Relaxed structures from a DFT study of SiCl2CH2CHCH2 adsorbed on Si-terminated MnP-type RhSi(011) (axes b < a < c)

They can include metastable forms and reference structures, such as a clean host or a free molecule. Learned potentials proposed many of the starting structures, and made any amorphous part.

A slab (C3Cl2H5Rh48Si49), relaxed in rev-vdW-DF2 with the first 48 atoms held:
107
Lattice="13.2151 0 0 -5.5688 11.9845 0 0 0 25" pbc="T T F"
Si 12.645 1.027 6
Si 5.431 1.414 6
Si 7.949 4.023 6
Si 0.735 4.41 6
Si 3.253 7.019 6
Si 9.255 7.406 6
Si -1.443 10.016 6
Si 4.559 10.403 6
Rh 10.353 0.718 6.726
Rh 1.421 2.201 6.726
Rh 5.657 3.714 6.726
Rh 9.94 5.197 6.726
Rh 0.961 6.71 6.726
Rh 5.244 8.194 6.726
Rh -3.735 9.707 6.726
Rh 0.548 11.19 6.726
Rh 3.475 0.243 6.992
Rh 7.711 1.756 6.992
Rh -1.221 3.239 6.992
Rh 3.015 4.752 6.992
Rh 7.298 6.235 6.992
Rh -1.681 7.748 6.992
Rh 2.602 9.231 6.992
Rh 6.838 10.744 6.992
Si 3.701 2.543 7.718
Si 9.702 2.93 7.718
Si -0.995 5.539 7.718
Si 5.006 5.926 7.718
Si 7.524 8.535 7.718
Si 0.31 8.922 7.718
Si 2.828 11.531 7.718
Si -4.386 11.918 7.718
Si 0.161 2.173 8.795
Si 6.162 2.559 8.795
Si 8.68 5.169 8.795
Si 1.466 5.556 8.795
Si 3.984 8.165 8.795
Si -3.23 8.552 8.795
Si -0.712 11.161 8.795
Si 5.289 11.548 8.795
Rh 6.848 0.35 9.521
Rh 11.084 1.863 9.521
Rh 2.152 3.346 9.521
Rh 6.388 4.859 9.521
Rh -2.544 6.343 9.521
Rh 1.692 7.856 9.521
Rh 5.975 9.339 9.521
Rh -3.004 10.852 9.521
Rh 4.225 1.393 9.72
Rh 8.441 2.925 9.729
Rh -0.472 4.391 9.734
Rh 8.049 7.383 9.711
Rh -0.95 8.919 9.734
Rh 7.567 11.894 9.748
Rh 3.763 5.94 9.779
Rh 3.362 10.408 9.774
Si 9.121 0.729 10.444
Si 1.938 1.074 10.479
Si 4.425 3.7 10.494
Si 10.448 4.083 10.483
Si -0.282 6.703 10.47
Si 5.779 7.086 10.472
Si 8.269 9.689 10.467
Si 1.053 10.066 10.492
Si 11.706 0.799 11.61
Si 4.761 9.372 11.639
Si 5.61 0.443 11.663
Si 0.919 3.435 11.677
Si 6.997 3.761 11.669
Si 9.408 6.437 11.654
Si 2.259 6.739 11.656
Si -2.44 9.801 11.702
Rh 3.315 0.167 12.23
Rh 7.736 1.531 12.239
Rh 7.1 6.147 12.212
Rh -1.718 7.569 12.235
Rh -1.392 3.152 12.261
Rh 2.998 4.531 12.29
Rh 2.42 9.122 12.263
Rh 6.777 10.572 12.332
Rh 8.793 8.612 12.446
Rh 0.7 1.122 12.468
Rh 5.022 2.616 12.5
Rh 9.221 4.145 12.499
Rh 0.28 5.614 12.488
Rh 4.43 7.118 12.497
Rh -0.176 10.138 12.506
Rh 4.153 11.543 12.591
Si 9.932 1.933 13.022
Si -2.014 5.335 13.04
Si 0.496 7.921 13.029
Si 2.7 2.294 13.062
Si 5.247 4.928 13.064
Si 1.824 11.296 13.065
Si 6.553 8.266 13.262
Si -4.15 10.904 13.262
Si 5.736 11.126 14.34
C 4.339 7.885 14.547
H 3.591 8.688 14.592
H 3.952 6.981 15.034
C 5.704 8.355 14.995
Cl -3.811 10.702 15.334
Cl 11.777 0.85 15.49
H 6.198 7.599 15.63
C 5.728 9.74 15.638
H 6.671 9.9 16.191
H 4.901 9.884 16.356

A slab (C3Cl2H5Rh48Si49), relaxed in rev-vdW-DF2 with the first 48 atoms held:
107
Lattice="13.2151 0 0 -5.5688 11.9845 0 0 0 25" pbc="T T F"
Si 12.645 1.027 6
Si 5.431 1.414 6
Si 7.949 4.023 6
Si 0.735 4.41 6
Si 3.253 7.019 6
Si 9.255 7.406 6
Si -1.443 10.016 6
Si 4.559 10.403 6
Rh 10.353 0.718 6.726
Rh 1.421 2.201 6.726
Rh 5.657 3.714 6.726
Rh 9.94 5.197 6.726
Rh 0.961 6.71 6.726
Rh 5.244 8.194 6.726
Rh -3.735 9.707 6.726
Rh 0.548 11.19 6.726
Rh 3.475 0.243 6.992
Rh 7.711 1.756 6.992
Rh -1.221 3.239 6.992
Rh 3.015 4.752 6.992
Rh 7.298 6.235 6.992
Rh -1.681 7.748 6.992
Rh 2.602 9.231 6.992
Rh 6.838 10.744 6.992
Si 3.701 2.543 7.718
Si 9.702 2.93 7.718
Si -0.995 5.539 7.718
Si 5.006 5.926 7.718
Si 7.524 8.535 7.718
Si 0.31 8.922 7.718
Si 2.828 11.531 7.718
Si -4.386 11.918 7.718
Si 0.161 2.173 8.795
Si 6.162 2.559 8.795
Si 8.68 5.169 8.795
Si 1.466 5.556 8.795
Si 3.984 8.165 8.795
Si -3.23 8.552 8.795
Si -0.712 11.161 8.795
Si 5.289 11.548 8.795
Rh 6.848 0.35 9.521
Rh 11.084 1.863 9.521
Rh 2.152 3.346 9.521
Rh 6.388 4.859 9.521
Rh -2.544 6.343 9.521
Rh 1.692 7.856 9.521
Rh 5.975 9.339 9.521
Rh -3.004 10.852 9.521
Rh 8.437 2.919 9.728
Rh -0.471 4.39 9.727
Rh 8.051 7.388 9.713
Rh -0.948 8.91 9.738
Rh 3.35 10.384 9.736
Rh 7.567 11.905 9.728
Rh 4.246 1.433 9.782
Rh 3.738 5.907 9.772
Si 9.121 0.708 10.479
Si 1.943 1.074 10.46
Si 4.437 3.729 10.511
Si 10.449 4.076 10.471
Si -0.263 6.691 10.481
Si 5.764 7.08 10.459
Si 8.25 9.692 10.487
Si 1.061 10.065 10.483
Si 9.451 6.452 11.649
Si 5.6 0.427 11.664
Si 11.683 0.774 11.654
Si 0.935 3.437 11.653
Si 6.967 3.8 11.668
Si 2.303 6.789 11.652
Si 4.749 9.447 11.673
Si -2.39 9.758 11.667
Rh 7.69 1.573 12.247
Rh -1.384 3.154 12.243
Rh 7.158 6.168 12.196
Rh 3.293 0.12 12.258
Rh -1.674 7.55 12.263
Rh 2.447 9.148 12.27
Rh 6.834 10.551 12.265
Rh 0.695 1.134 12.43
Rh 2.972 4.603 12.431
Rh 4.988 2.554 12.539
Rh 9.221 4.154 12.482
Rh 0.316 5.617 12.511
Rh 4.536 7.143 12.452
Rh 8.835 8.615 12.499
Rh -0.158 10.136 12.503
Rh 4.13 11.626 12.503
Si 9.927 1.95 13.026
Si -1.994 5.321 13.038
Si 0.543 7.937 13.04
Si 1.838 11.316 13.042
Si 2.683 2.26 13.118
Si 6.528 8.301 13.052
Si -4.155 10.916 13.062
Si 5.313 4.979 13.19
H 6.607 2.521 14.71
C 5.587 2.913 14.652
Si 2.693 4.719 14.709
C 5.498 4.377 15
H 4.876 2.25 15.163
Cl 2.056 2.617 15.372
H 6.426 4.766 15.447
C 4.262 4.844 15.766
Cl 1.238 5.813 15.752
H 4.36 5.918 16.006
H 4.111 4.301 16.716

A slab (C3Cl2H5Rh48Si49), relaxed in rev-vdW-DF2 with the first 48 atoms held:
107
Lattice="13.2151 0 0 -5.5688 11.9845 0 0 0 25" pbc="T T F"
Si 12.645 1.027 6
Si 5.431 1.414 6
Si 7.949 4.023 6
Si 0.735 4.41 6
Si 3.253 7.019 6
Si 9.255 7.406 6
Si -1.443 10.016 6
Si 4.559 10.403 6
Rh 10.353 0.718 6.726
Rh 1.421 2.201 6.726
Rh 5.657 3.714 6.726
Rh 9.94 5.197 6.726
Rh 0.961 6.71 6.726
Rh 5.244 8.194 6.726
Rh -3.735 9.707 6.726
Rh 0.548 11.19 6.726
Rh 3.475 0.243 6.992
Rh 7.711 1.756 6.992
Rh -1.221 3.239 6.992
Rh 3.015 4.752 6.992
Rh 7.298 6.235 6.992
Rh -1.681 7.748 6.992
Rh 2.602 9.231 6.992
Rh 6.838 10.744 6.992
Si 3.701 2.543 7.718
Si 9.702 2.93 7.718
Si -0.995 5.539 7.718
Si 5.006 5.926 7.718
Si 7.524 8.535 7.718
Si 0.31 8.922 7.718
Si 2.828 11.531 7.718
Si -4.386 11.918 7.718
Si 0.161 2.173 8.795
Si 6.162 2.559 8.795
Si 8.68 5.169 8.795
Si 1.466 5.556 8.795
Si 3.984 8.165 8.795
Si -3.23 8.552 8.795
Si -0.712 11.161 8.795
Si 5.289 11.548 8.795
Rh 6.848 0.35 9.521
Rh 11.084 1.863 9.521
Rh 2.152 3.346 9.521
Rh 6.388 4.859 9.521
Rh -2.544 6.343 9.521
Rh 1.692 7.856 9.521
Rh 5.975 9.339 9.521
Rh -3.004 10.852 9.521
Rh 4.223 1.397 9.74
Rh -0.468 4.387 9.717
Rh 3.743 5.913 9.727
Rh 3.357 10.384 9.732
Rh 7.564 11.909 9.721
Rh 8.461 2.941 9.769
Rh 8.038 7.379 9.758
Rh -0.953 8.902 9.762
Si 10.487 4.088 10.441
Si 9.121 0.702 10.498
Si 1.924 1.079 10.482
Si 4.407 3.707 10.468
Si -0.274 6.69 10.484
Si 5.739 7.095 10.477
Si 8.24 9.697 10.476
Si 1.075 10.067 10.461
Si 6.948 3.736 11.614
Si 9.486 6.39 11.611
Si -2.398 9.799 11.648
Si 5.608 0.445 11.669
Si 11.687 0.783 11.669
Si 0.874 3.45 11.664
Si 2.302 6.762 11.669
Si 4.788 9.407 11.709
Rh -1.446 3.163 12.24
Rh 2.456 9.125 12.242
Rh 6.844 10.561 12.233
Rh 3.3 0.161 12.275
Rh 7.691 1.544 12.285
Rh 2.977 4.558 12.25
Rh 7.188 6.106 12.348
Rh -1.785 7.592 12.336
Rh 0.694 1.164 12.494
Rh 4.982 2.625 12.475
Rh 9.141 4.095 12.495
Rh 0.252 5.619 12.483
Rh 4.556 7.118 12.478
Rh 8.825 8.596 12.468
Rh -0.158 10.12 12.458
Rh 4.143 11.602 12.508
Si 2.676 2.337 13.045
Si 0.541 7.907 13.017
Si -4.185 10.926 13.038
Si 1.83 11.295 13.03
Si 9.921 1.923 13.094
Si 5.196 4.92 13.064
Si -2.022 5.298 13.299
Si 6.543 8.326 13.27
Si 8.12 5.212 14.304
C -2.511 7.603 14.398
H -3.542 8.015 14.471
H -1.854 8.314 14.914
C -2.492 6.175 14.951
Cl 6.315 8.471 15.364
Cl 6.608 4.323 15.539
C 9.398 5.758 15.593
H -1.654 6.058 15.662
H 9.528 4.856 16.218
H 8.986 6.546 16.25

A slab (C3Cl2H5Rh48Si49), relaxed in rev-vdW-DF2 with the first 48 atoms held:
107
Lattice="13.2151 0 0 -5.5688 11.9845 0 0 0 25" pbc="T T F"
Si 12.645 1.027 6
Si 5.431 1.414 6
Si 7.949 4.023 6
Si 0.735 4.41 6
Si 3.253 7.019 6
Si 9.255 7.406 6
Si -1.443 10.016 6
Si 4.559 10.403 6
Rh 10.353 0.718 6.726
Rh 1.421 2.201 6.726
Rh 5.657 3.714 6.726
Rh 9.94 5.197 6.726
Rh 0.961 6.71 6.726
Rh 5.244 8.194 6.726
Rh -3.735 9.707 6.726
Rh 0.548 11.19 6.726
Rh 3.475 0.243 6.992
Rh 7.711 1.756 6.992
Rh -1.221 3.239 6.992
Rh 3.015 4.752 6.992
Rh 7.298 6.235 6.992
Rh -1.681 7.748 6.992
Rh 2.602 9.231 6.992
Rh 6.838 10.744 6.992
Si 3.701 2.543 7.718
Si 9.702 2.93 7.718
Si -0.995 5.539 7.718
Si 5.006 5.926 7.718
Si 7.524 8.535 7.718
Si 0.31 8.922 7.718
Si 2.828 11.531 7.718
Si -4.386 11.918 7.718
Si 0.161 2.173 8.795
Si 6.162 2.559 8.795
Si 8.68 5.169 8.795
Si 1.466 5.556 8.795
Si 3.984 8.165 8.795
Si -3.23 8.552 8.795
Si -0.712 11.161 8.795
Si 5.289 11.548 8.795
Rh 6.848 0.35 9.521
Rh 11.084 1.863 9.521
Rh 2.152 3.346 9.521
Rh 6.388 4.859 9.521
Rh -2.544 6.343 9.521
Rh 1.692 7.856 9.521
Rh 5.975 9.339 9.521
Rh -3.004 10.852 9.521
Rh 4.224 1.392 9.727
Rh 8.44 2.917 9.726
Rh -0.474 4.394 9.74
Rh 3.747 5.915 9.732
Rh 8.04 7.389 9.738
Rh 7.57 11.91 9.73
Rh -0.926 8.945 9.784
Rh 3.349 10.382 9.759
Si 9.119 0.715 10.493
Si 1.928 1.084 10.479
Si 4.431 3.699 10.471
Si 10.445 4.075 10.486
Si -0.279 6.702 10.473
Si 5.74 7.071 10.502
Si 8.251 9.695 10.479
Si 1.073 10.107 10.489
Si 2.314 6.775 11.637
Si 4.764 9.446 11.614
Si 5.659 0.441 11.664
Si 11.7 0.805 11.665
Si 0.914 3.451 11.663
Si 7.01 3.788 11.653
Si 9.418 6.446 11.666
Si -2.425 9.76 11.655
Rh 3.315 0.155 12.238
Rh 3.019 4.571 12.244
Rh 6.841 10.576 12.242
Rh 7.714 1.586 12.256
Rh -1.387 3.161 12.276
Rh 7.117 6.161 12.279
Rh -1.715 7.547 12.268
Rh 2.49 9.133 12.352
Rh 0.718 1.161 12.506
Rh 5.016 2.623 12.49
Rh 9.226 4.154 12.499
Rh 0.315 5.633 12.486
Rh 8.823 8.629 12.513
Rh -0.238 10.127 12.511
Rh 4.139 11.609 12.484
Rh 4.528 7.172 12.563
Si 2.717 2.338 13.024
Si 5.244 4.925 13.036
Si -2.001 5.33 13.05
Si 0.501 7.929 13.002
Si 6.54 8.338 13.05
Si 9.918 1.939 13.064
Si -4.165 10.938 13.05
Si 1.837 11.377 13.243
Si 3.052 9.009 14.622
C -0.275 10.949 14.559
H -0.832 11.892 14.556
H -0.861 10.142 15.025
C 1.143 11.101 15.038
Cl 4.797 10.095 15.229
Cl 3.357 7.108 15.497
H 6.866 0.012 15.66
C 1.726 9.839 15.695
H 0.934 9.092 15.883
H 2.182 10.074 16.669

A slab (C3Cl2H5Rh48Si49), relaxed in rev-vdW-DF2 with the first 48 atoms held:
107
Lattice="13.2151 0 0 -5.5688 11.9845 0 0 0 25" pbc="T T F"
Si 12.645 1.027 6
Si 5.431 1.414 6
Si 7.949 4.023 6
Si 0.735 4.41 6
Si 3.253 7.019 6
Si 9.255 7.406 6
Si -1.443 10.016 6
Si 4.559 10.403 6
Rh 10.353 0.718 6.726
Rh 1.421 2.201 6.726
Rh 5.657 3.714 6.726
Rh 9.94 5.197 6.726
Rh 0.961 6.71 6.726
Rh 5.244 8.194 6.726
Rh -3.735 9.707 6.726
Rh 0.548 11.19 6.726
Rh 3.475 0.243 6.992
Rh 7.711 1.756 6.992
Rh -1.221 3.239 6.992
Rh 3.015 4.752 6.992
Rh 7.298 6.235 6.992
Rh -1.681 7.748 6.992
Rh 2.602 9.231 6.992
Rh 6.838 10.744 6.992
Si 3.701 2.543 7.718
Si 9.702 2.93 7.718
Si -0.995 5.539 7.718
Si 5.006 5.926 7.718
Si 7.524 8.535 7.718
Si 0.31 8.922 7.718
Si 2.828 11.531 7.718
Si -4.386 11.918 7.718
Si 0.161 2.173 8.795
Si 6.162 2.559 8.795
Si 8.68 5.169 8.795
Si 1.466 5.556 8.795
Si 3.984 8.165 8.795
Si -3.23 8.552 8.795
Si -0.712 11.161 8.795
Si 5.289 11.548 8.795
Rh 6.848 0.35 9.521
Rh 11.084 1.863 9.521
Rh 2.152 3.346 9.521
Rh 6.388 4.859 9.521
Rh -2.544 6.343 9.521
Rh 1.692 7.856 9.521
Rh 5.975 9.339 9.521
Rh -3.004 10.852 9.521
Rh 4.223 1.393 9.735
Rh -0.469 4.39 9.729
Rh 3.744 5.91 9.727
Rh -0.957 8.914 9.725
Rh 3.349 10.385 9.735
Rh 7.562 11.917 9.717
Rh 8.466 2.946 9.784
Rh 8.052 7.402 9.777
Si 9.122 0.708 10.494
Si 1.931 1.07 10.491
Si 4.421 3.696 10.471
Si 10.469 4.083 10.478
Si -0.273 6.707 10.469
Si 5.73 7.09 10.458
Si 8.256 9.738 10.461
Si 1.055 10.068 10.478
Si 6.99 3.748 11.647
Si 9.498 6.386 11.611
Si 5.603 0.444 11.666
Si 11.686 0.78 11.666
Si 0.891 3.404 11.671
Si 2.318 6.774 11.665
Si 4.732 9.451 11.659
Si -2.439 9.783 11.681
Rh -1.439 3.168 12.233
Rh 2.986 4.542 12.234
Rh -1.678 7.544 12.236
Rh 6.854 10.542 12.209
Rh 3.3 0.14 12.253
Rh 7.712 1.571 12.291
Rh 7.147 6.069 12.332
Rh 2.441 9.14 12.256
Rh 0.318 5.598 12.436
Rh 8.828 8.47 12.442
Rh 0.69 1.113 12.487
Rh 4.992 2.614 12.488
Rh 4.554 7.134 12.495
Rh -0.17 10.136 12.485
Rh 4.138 11.618 12.509
Rh 9.212 4.226 12.65
Si 5.182 4.905 13.037
Si 0.531 7.912 13.024
Si 6.513 8.362 13.025
Si 1.823 11.31 13.046
Si 9.93 1.945 13.092
Si 2.683 2.289 13.063
Si -1.89 5.305 13.308
Si -4.17 10.873 13.278
Si 8.325 5.766 14.316
H -2.615 8.359 14.502
C -3.701 8.531 14.522
C -3.985 9.961 14.967
C 8.828 7.377 15.245
Cl -1.683 5.351 15.422
H 8.251 10.043 15.47
H 7.827 7.703 15.596
H -3.206 10.38 15.626
Cl 7.527 4.608 15.874
H 9.401 7.083 16.144
